Relaxed structures from a DFT study of rutile TiO2; (111) film at -3% biaxial strain

They can include metastable forms, forms that only their symmetry keeps from distorting, and reference structures, such as a clean host or a free molecule. Many lattices were held, and may come from another functional. Learned potentials proposed many of the starting structures, and made any amorphous part.

A crystal, started in the rutile structure (TiO2), loosely relaxed in PBEsol while clamped as a (111) film:
{"group": "Cm", "cell": {"a": 13.151, "b": 6.301, "c": 6.417, "beta": 116.27}, "sites": [["O", "2a", 0.0019, 0, 0.3092], ["O", "2a", 0.0034, 0.5, 0.8094], ["O", "2a", 0.2464, 0.5, 0.4488], ["O", "2a", 0.2479, 0, 0.9461], ["O", "2a", 0.2522, 0, 0.5569], ["O", "2a", 0.2531, 0.5, 0.0616], ["O", "2a", 0.4972, 0, 0.1972], ["O", "2a", 0.4978, 0.5, 0.6987], ["O", "4b", 0.1252, 0.1961, 0.1287], ["O", "4b", 0.1252, 0.3036, 0.6299], ["O", "4b", 0.3752, 0.1962, 0.3794], ["O", "4b", 0.3752, 0.3037, 0.879], ["Ti", "2a", 0.0002, 0.5, 0.4951], ["Ti", "2a", 0.1221, 0, 0.6181], ["Ti", "2a", 0.1227, 0.5, 0.1249], ["Ti", "2a", 0.2498, 0.5, 0.76], ["Ti", "2a", 0.2503, 0, 0.2409], ["Ti", "2a", 0.3723, 0, 0.8616], ["Ti", "2a", 0.3727, 0.5, 0.3863], ["Ti", "2a", 0.5, 0.5, 0.0052]]}

A crystal, started in the rutile structure (TiO2), relaxed in r2SCAN+rVV10 while clamped as a (111) film:
{"group": "Cm", "cell": {"a": 6.401, "b": 6.288, "c": 2.963, "beta": 92.86}, "sites": [["O", "2a", 0.195, 0.5, 0.0088], ["O", "2a", 0.3011, 0, 0.9887], ["O", "4b", 0.4987, 0.3037, 0.4979], ["Ti", "2a", 0.4941, 0.5, 0.9982], ["Ti", "2a", 0.4943, 0, 0.5086]]}

A crystal, started in the rutile structure (TiO2), relaxed in LDA while clamped as a (111) film:
{"group": "Cm", "cell": {"a": 6.356, "b": 6.244, "c": 2.933, "beta": 92.88}, "sites": [["O", "2a", 0.1948, 0.5, 0.011], ["O", "2a", 0.3004, 0, 0.988], ["O", "4b", 0.4982, 0.3035, 0.4985], ["Ti", "2a", 0.4951, 0.5, 0.9985], ["Ti", "2a", 0.4952, 0, 0.5056]]}
